Relaxed surfaces of GeMn6Co5 (P3m1)

Miller indices refer to the conventional cell with roughly a = 4.1 Å, c = 10.0 Å. A slab's termination, or an adsorbate's site, needn't be the most stable one. Unless it was free, the lattice is the bulk crystal's, which may come from another functional.

A (0001) slab (20 Co, 4 Ge and 24 Mn atoms, net moment 75 μB), relaxed in r2SCAN with the first 28 atoms held:
48
Lattice="4.0745 0 0 0 7.0573 0 0 0 34.312" pbc="T T F"
Co 0 2.352 12.112
Co 2.037 5.881 12.112
Mn 2.037 1.176 12.903
Mn 0 4.705 12.903
Co 0 0 13.748
Co 2.037 3.529 13.748
Mn 0 2.352 14.537
Mn 2.037 5.881 14.537
Co 2.037 1.176 15.478
Co 0 4.705 15.478
Ge 0 0 16.117
Ge 2.037 3.529 16.117
Mn 0 2.352 17.156
Mn 2.037 5.881 17.156
Mn 2.037 1.176 18.044
Mn 0 4.705 18.044
Co 0 0 18.741
Co 2.037 3.529 18.741
Mn 0 2.352 19.692
Mn 2.037 5.881 19.692
Co 2.037 1.176 20.449
Co 0 4.705 20.449
Mn 0 0 21.271
Mn 2.037 3.529 21.271
Co 0 2.352 22.128
Co 2.037 5.881 22.128
Mn 2.037 1.176 22.919
Mn 0 4.705 22.919
Mn 2.037 5.866 7.163
Mn 2.037 1.295 7.963
Mn 0 4.603 8.021
Co 0 7.026 8.657
Co 2.037 3.568 8.806
Mn 0 2.335 9.674
Mn 2.037 5.898 9.655
Co 2.037 1.183 10.426
Co 0 4.699 10.448
Mn 0 7.053 11.245
Mn 2.037 3.531 11.275
Co 2.037 3.53 23.749
Co 0 7.052 23.742
Mn 0 2.339 24.514
Mn 2.037 5.899 24.632
Co 0 4.677 25.411
Co 2.037 1.217 25.492
Ge 2.037 3.701 26.142
Ge 0 6.957 26.116
Mn 0 2.343 26.95

A (0001) slab (10 Co, 2 Ge and 12 Mn atoms, net moment 38.6 μB), relaxed in r2SCAN with the first 13 atoms held:
24
Lattice="4.0745 0 0 -2.0373 3.5287 0 0 0 33.4242" pbc="T T F"
Mn 2.037 1.176 12.015
Co 0 0 12.86
Mn 0 2.352 13.649
Co 2.037 1.176 14.59
Ge 0 0 15.229
Mn 0 2.352 16.268
Mn 2.037 1.176 17.156
Co 0 0 17.853
Mn 0 2.352 18.804
Co 2.037 1.176 19.561
Mn 0 0 20.384
Co 0 2.352 21.24
Mn 2.037 1.176 22.031
Mn 2.037 1.176 7.079
Co 0 0 7.912
Mn 0 2.352 8.791
Co 2.037 1.176 9.54
Mn 0 0 10.375
Co 0 2.352 11.223
Co 0 0 22.867
Mn 0 2.352 23.661
Co 2.037 1.176 24.666
Ge 0 0 25.228
Mn 0 2.352 26.159

A (01-14) slab (30 Co, 6 Ge and 36 Mn atoms, net moment 123.7 μB), relaxed in r2SCAN with the first 24 atoms held:
72
Lattice="4.0745 0 0 0 17.3073 0 0 0 24.7006" pbc="T T F"
Mn 0 8.7 11.224
Mn 0 11.572 11.242
Co 2.037 1.418 11.324
Co 2.037 4.338 11.274
Mn 2.037 7.227 11.268
Co 2.037 10.063 11.336
Co 2.037 12.97 11.305
Mn 0 14.405 11.315
Co 2.037 15.86 11.297
Mn 0 17.277 11.332
Mn 0 2.834 11.362
Ge 0 5.667 11.434
Co 0 1.431 13.339
Co 0 7.216 13.316
Mn 0 10.105 13.31
Mn 2.037 11.578 13.266
Mn 2.037 14.45 13.284
Co 0 15.848 13.347
Mn 2.037 2.848 13.374
Co 0 4.296 13.366
Mn 2.037 5.712 13.404
Co 0 12.941 13.378
Mn 2.037 17.283 13.357
Ge 2.037 8.544 13.476
Mn 0 2.889 6.976
Mn 2.037 1.403 7.148
Mn 0 5.705 7.074
Co 2.037 7.196 7.202
Co 2.037 10.091 7.163
Co 2.037 13.028 7.218
Co 2.037 4.24 7.313
Mn 0 8.618 7.301
Mn 0 11.56 7.311
Mn 0 14.51 7.32
Co 2.037 15.939 7.288
Ge 0 17.193 7.263
Co 0 1.441 9.222
Mn 0 4.296 9.209
Mn 2.037 5.812 9.169
Mn 2.037 8.695 9.179
Mn 2.037 11.548 9.242
Co 0 7.161 9.278
Co 0 10.089 9.261
Co 0 13.004 9.257
Mn 2.037 14.427 9.274
Co 0 15.889 9.318
Mn 2.037 17.277 9.317
Ge 2.037 2.75 9.409
Mn 0 14.463 15.255
Mn 0 0.004 15.367
Co 2.037 1.393 15.402
Mn 0 2.843 15.408
Co 2.037 4.296 15.391
Mn 0 5.722 15.438
Co 2.037 7.189 15.418
Co 2.037 10.127 15.368
Mn 2.037 13.016 15.352
Co 2.037 15.785 15.437
Mn 0 8.598 15.468
Ge 0 11.456 15.51
Mn 2.037 2.841 17.339
Co 0 13.106 17.281
Mn 2.037 5.739 17.362
Mn 2.037 8.679 17.41
Mn 0 15.785 17.434
Mn 2.037 17.261 17.378
Co 0 1.4 17.483
Co 0 4.285 17.478
Co 0 7.205 17.488
Co 0 10.081 17.453
Mn 2.037 11.561 17.555
Ge 2.037 14.278 17.682

A (11-20) slab (30 Co, 6 Ge and 36 Mn atoms, net moment 125.9 μB), relaxed in r2SCAN:
72
Lattice="7.0573 0 0 0 10.016 0 0 0 24.4663" pbc="T T F"
Mn 2.349 0.867 6.983
Mn 4.744 1.733 7.039
Co 0.041 2.418 7.121
Co 4.705 4.196 7.089
Co 2.35 5.871 7.088
Co 0.01 7.539 7.125
Ge 7.024 9.956 7.059
Mn 2.373 3.41 7.184
Mn 0.013 4.98 7.193
Mn 4.7 6.696 7.212
Mn 2.334 8.341 7.202
Co 4.743 9.23 7.158
Mn 1.178 1.748 9.146
Co 3.544 2.453 9.139
Mn 5.876 3.399 9.143
Mn 5.875 0.87 9.183
Co 1.181 4.171 9.173
Mn 3.53 5.001 9.159
Co 5.884 5.847 9.169
Mn 1.176 6.658 9.163
Co 3.521 7.509 9.184
Mn 5.894 8.285 9.188
Co 1.145 9.221 9.186
Ge 3.501 9.894 9.172
Mn 2.334 0.885 11.212
Mn 4.695 1.768 11.214
Co 0 2.459 11.203
Mn 2.355 3.41 11.213
Co 4.708 4.168 11.206
Mn 0 4.989 11.222
Co 2.351 5.851 11.211
Mn 4.704 6.645 11.219
Co 7.053 7.486 11.22
Mn 2.341 8.281 11.22
Co 4.693 9.22 11.204
Ge 7.05 9.859 11.234
Mn 3.529 4.989 13.244
Mn 1.175 6.645 13.247
Co 3.524 7.486 13.246
Mn 5.87 8.281 13.246
Ge 3.521 9.859 13.232
Mn 5.863 0.885 13.254
Mn 1.166 1.768 13.252
Co 3.529 2.459 13.264
Mn 5.883 3.41 13.253
Co 1.179 4.168 13.26
Co 5.879 5.851 13.255
Co 1.165 9.22 13.262
Mn 2.347 0.87 15.283
Mn 4.707 1.748 15.321
Co 0.016 2.453 15.327
Mn 2.347 3.399 15.323
Co 4.709 4.171 15.293
Mn 0.001 5.001 15.307
Co 2.355 5.847 15.298
Mn 4.704 6.658 15.303
Co 7.05 7.509 15.283
Mn 2.365 8.285 15.278
Co 4.674 9.221 15.28
Ge 7.03 9.894 15.295
Co 3.57 2.418 17.346
Mn 5.901 3.41 17.282
Mn 3.542 4.98 17.273
Mn 1.172 6.696 17.254
Co 3.538 7.539 17.341
Mn 5.863 8.341 17.264
Co 1.214 9.23 17.308
Mn 1.216 1.733 17.428
Co 1.176 4.196 17.377
Co 5.879 5.871 17.378
Ge 3.496 9.956 17.407
Mn 5.877 0.867 17.483

A (01-13) slab (25 Co, 5 Ge and 30 Mn atoms, net moment 102.3 μB), relaxed in r2SCAN with the first 23 atoms held:
60
Lattice="4.0745 0 0 -2.0373 14.5734 0 0 0 26.1721" pbc="T T F"
Co 2.037 4.262 10.983
Mn 0 5.769 11.101
Co 2.037 7.144 11.36
Mn 0 8.564 11.571
Co 2.037 10.007 11.757
Mn 0 11.405 11.99
Co 2.037 12.84 12.185
Mn 0 14.236 12.421
Co 0 1.165 12.545
Ge 2.037 2.458 12.89
Mn 0 4.026 12.943
Mn 2.037 5.491 13.107
Co 0 6.825 13.408
Mn 2.037 8.332 13.527
Co 0 9.707 13.785
Mn 2.037 11.127 13.996
Co 0 12.57 14.182
Mn 2.037 13.968 14.416
Co 2.037 0.83 14.61
Mn 0 2.226 14.846
Co 2.037 3.728 14.97
Ge 0 5.021 15.315
Mn 2.037 6.59 15.368
Mn 0 6.261 7.19
Co 2.037 7.84 7.318
Mn 0 9.239 7.628
Co 2.037 10.653 7.786
Ge 0 11.908 7.954
Mn 2.037 13.439 8.048
Mn 2.037 0.37 8.077
Co 0 1.663 8.615
Mn 2.037 3.164 8.564
Co 0 4.54 8.955
Mn 2.037 6.02 9.176
Co 0 7.445 9.312
Mn 2.037 8.877 9.553
Co 0 10.316 9.798
Mn 2.037 11.696 9.992
Co 0 13.168 10.105
Mn 2.037 1.428 10.482
Ge 2.037 14.435 10.48
Mn 0 2.917 10.694
Mn 0 8.057 15.489
Co 2.037 9.346 15.847
Mn 0 10.872 15.991
Co 2.037 12.244 16.219
Mn 0 13.682 16.428
Co 0 0.55 16.604
Mn 2.037 1.977 16.845
Co 0 3.434 17.07
Mn 2.037 4.825 17.276
Co 0 6.413 17.298
Ge 2.037 7.527 17.837
Mn 0 9.068 17.83
Mn 2.037 10.544 17.972
Co 0 11.962 18.281
Mn 2.037 13.417 18.337
Co 2.037 0.265 18.649
Mn 0 1.718 18.743
Co 2.037 3.069 18.97
